Relaxed surfaces of CuBe (Pm-3m)

Miller indices refer to the conventional cell with roughly a = 2.7 Å. A slab's termination, or an adsorbate's site, needn't be the most stable one. Unless it was free, the lattice is the bulk crystal's, which may come from another functional.

A (110) slab (8 Be and 8 Cu atoms), relaxed in r2SCAN:
16
Lattice="2.673 0 0 0 3.7802 0 0 0 27.3708" pbc="T T F"
Cu 0 0 7.113
Be 1.337 1.89 7.128
Be 1.337 0 8.935
Cu 0 1.89 9.001
Cu 0 0 10.835
Be 1.337 1.89 10.879
Be 1.337 0 12.731
Cu 0 1.89 12.749
Cu 0 0 14.622
Be 1.337 1.89 14.64
Be 1.337 0 16.492
Cu 0 1.89 16.536
Cu 0 0 18.37
Be 1.337 1.89 18.436
Be 1.337 0 20.243
Cu 0 1.89 20.258

A (100) slab (6 Be and 6 Cu atoms), relaxed in r2SCAN with the first 4 atoms held:
12
Lattice="2.673 0 0 0 2.673 0 0 0 28.8417" pbc="T T F"
Cu 0 0 12.416
Be 1.337 1.337 13.753
Cu 0 0 15.089
Be 1.337 1.337 16.426
Cu 0 0 7.103
Be 1.337 1.337 8.377
Cu 0 0 9.765
Be 1.337 1.337 11.08
Cu 0 0 17.756
Be 1.337 1.337 19.088
Cu 0 0 20.465
Be 1.337 1.337 21.598

A (210) slab (26 Be and 26 Cu atoms), relaxed in r2SCAN:
52
Lattice="2.673 0 0 0 11.9541 0 0 0 29.6804" pbc="T T F"
Be 1.337 11.414 7.297
Cu 0 1.192 7.715
Cu 0 7.108 7.796
Be 1.337 2.965 8.291
Be 1.337 8.926 8.256
Cu 0 4.775 8.782
Cu 0 10.668 8.871
Be 1.337 0.572 9.473
Be 1.337 6.533 9.509
Cu 0 2.395 10.059
Cu 0 8.36 10.112
Be 1.337 4.223 10.586
Be 1.337 10.153 10.675
Cu 0 5.979 11.275
Cu 0 11.948 11.254
Be 1.337 1.79 11.846
Be 1.337 7.757 11.891
Cu 0 3.602 12.408
Cu 0 9.557 12.47
Be 1.337 5.382 13.052
Be 1.337 11.364 13.056
Cu 0 1.207 13.629
Cu 0 7.168 13.672
Be 1.337 2.999 14.206
Be 1.337 8.964 14.267
Cu 0 4.782 14.84
Cu 0 10.759 14.84
Be 1.337 0.599 15.413
Be 1.337 6.564 15.475
Cu 0 2.395 16.008
Cu 0 8.356 16.051
Be 1.337 4.182 16.629
Be 1.337 10.153 16.624
Cu 0 0.007 17.211
Cu 0 5.962 17.273
Be 1.337 1.806 17.79
Be 1.337 7.773 17.834
Cu 0 3.584 18.406
Cu 0 9.57 18.426
Be 1.337 11.365 19.005
Be 1.337 5.34 19.094
Cu 0 1.204 19.569
Cu 0 7.169 19.621
Be 1.337 3.03 20.172
Be 1.337 8.991 20.208
Cu 0 10.85 20.809
Cu 0 4.788 20.898
Be 1.337 0.637 21.424
Be 1.337 6.599 21.389
Cu 0 2.455 21.884
Cu 0 8.371 21.965
Be 1.337 10.103 22.383

A (211) slab (14 Be and 14 Cu atoms), relaxed in r2SCAN:
28
Lattice="3.7802 0 0 0 4.6298 0 0 0 28.3264" pbc="T T F"
Cu 0 4.593 7.245
Be 0 2.295 7.278
Be 1.89 0.909 8.042
Cu 1.89 3.191 8.094
Cu 0 1.497 9.312
Be 0 3.794 9.312
Cu 1.89 0.037 10.308
Be 1.89 2.366 10.298
Be 0 0.733 11.463
Cu 0 3.058 11.456
Cu 1.89 1.552 12.509
Be 1.89 3.875 12.509
Be 0 2.302 13.635
Cu 0 4.625 13.633
Be 1.89 0.784 14.692
Cu 1.89 3.091 14.694
Cu 0 1.535 15.818
Be 0 3.841 15.818
Cu 1.89 0.029 16.871
Be 1.89 2.354 16.863
Be 0 0.72 18.029
Cu 0 3.05 18.018
Cu 1.89 1.589 19.015
Be 1.89 3.923 19.014
Cu 0 4.526 20.232
Be 0 2.178 20.284
Be 1.89 0.791 21.048
Cu 1.89 3.124 21.082
